Relaxed crystal structures

Y3InN3 (P4/mmm), relaxed in r2SCAN:
{"group": "P4/mmm", "cell": {"a": 3.426, "c": 9.738}, "sites": [["In", "1a", 0, 0, 0], ["N", "2g", 0, 0, 0.2584], ["Y", "2h", 0.5, 0.5, 0.2483], ["Y", "1b", 0, 0, 0.5], ["N", "1d", 0.5, 0.5, 0.5]]}

Y3InC2 (Pmmn), relaxed in r2SCAN:
{"group": "Pmmn", "origin": 2, "cell": {"a": 3.628, "b": 22.435, "c": 6.258}, "sites": [["Y", "4e", 0.25, 0.0002, 0.2495], ["Y", "4e", 0.25, 0.1216, 0.5819], ["Y", "4e", 0.25, 0.6237, 0.915], ["In", "2a", 0.25, 0.25, 0.2613], ["In", "2b", 0.25, 0.75, 0.3116], ["C", "4e", 0.25, 0.0722, 0.9188], ["C", "4e", 0.25, 0.5695, 0.5851]]}

Y2InBi3 (P-3m1), relaxed in r2SCAN:
{"group": "P-3m1", "cell": {"a": 4.446, "c": 11.076}, "sites": [["In", "1a", 0, 0, 0], ["Bi", "2d", "1/3", "2/3", 0.1622], ["Y", "2d", "2/3", "1/3", 0.3343], ["Bi", "1b", 0, 0, 0.5]]}

InBi (Fm-3m), relaxed in r2SCAN:
{"group": "Fm-3m", "cell": {"a": 6.26}, "sites": [["In", "4a", 0, 0, 0], ["Bi", "4b", 0.5, 0.5, 0.5]]}

Y4In3SnN4 (P4/nmm), relaxed in r2SCAN:
{"group": "P4/nmm", "origin": 2, "cell": {"a": 3.442, "c": 38.382}, "sites": [["In", "2c", 0.25, 0.25, 0.0306], ["Sn", "2c", 0.25, 0.25, 0.9116], ["In", "2c", 0.25, 0.25, 0.1506], ["In", "2c", 0.25, 0.25, 0.7858], ["N", "2c", 0.25, 0.25, 0.7215], ["Y", "2c", 0.25, 0.25, 0.2775], ["N", "2c", 0.25, 0.25, 0.3395], ["Y", "2c", 0.25, 0.25, 0.6594], ["N", "2c", 0.25, 0.25, 0.5959], ["Y", "2c", 0.25, 0.25, 0.4044], ["N", "2c", 0.25, 0.25, 0.4679], ["Y", "2c", 0.25, 0.25, 0.5319]]}

Y3InCN (P63mc), relaxed in r2SCAN:
{"group": "P6_3mc", "cell": {"a": 3.564, "c": 21.93}, "sites": [["Y", "2a", 0, 0, 0], ["Y", "2b", "1/3", "2/3", 0.1246], ["Y", "2b", "1/3", "2/3", 0.3733], ["In", "2a", 0, 0, 0.2499], ["C", "2b", "1/3", "2/3", 0.5643], ["N", "2b", "1/3", "2/3", 0.925]]}

Y2InB2 (P-6m2), relaxed in r2SCAN:
{"group": "P-6m2", "cell": {"a": 3.38, "c": 9.121}, "sites": [["Y", "2g", 0, 0, 0.2039], ["B", "1c", "1/3", "2/3", 0], ["B", "1e", "2/3", "1/3", 0], ["In", "1d", "1/3", "2/3", 0.5]]}

Y3InC2 (Cmcm), relaxed in r2SCAN:
{"group": "Cmcm", "cell": {"a": 3.699, "b": 12.552, "c": 11.32}, "sites": [["Y", "4c", 0, 0.9261, 0.25], ["Y", "8f", 0, 0.6258, 0.0425], ["In", "4c", 0, 0.2193, 0.25], ["C", "8f", 0, 0.9789, 0.0543]]}

Y2InZrN2 (P63/mmc), relaxed in PBEsol:
{"group": "P6_3/mmc", "cell": {"a": 3.383, "c": 20.855}, "sites": [["Zr", "2a", 0, 0, 0], ["Y", "4f", "1/3", "2/3", 0.1238], ["In", "2b", 0, 0, 0.25], ["N", "4f", "1/3", "2/3", 0.5614]]}

Y2InThN2 (P63/mmc), relaxed in PBEsol:
{"group": "P6_3/mmc", "cell": {"a": 3.534, "c": 21.588}, "sites": [["Th", "2a", 0, 0, 0], ["Y", "4f", "1/3", "2/3", 0.1299], ["In", "2b", 0, 0, 0.25], ["N", "4f", "1/3", "2/3", 0.5728]]}

Y7In2CN4 (P-3m1), relaxed in r2SCAN:
{"group": "P-3m1", "cell": {"a": 3.521, "c": 24.47}, "sites": [["C", "1a", 0, 0, 0], ["Y", "2d", "1/3", "2/3", 0.0559], ["In", "2d", "2/3", "1/3", 0.1665], ["Y", "2d", "1/3", "2/3", 0.2748], ["N", "2c", 0, 0, 0.3252], ["Y", "2d", "2/3", "1/3", 0.3877], ["N", "2d", "1/3", "2/3", 0.4418], ["Y", "1b", 0, 0, 0.5]]}
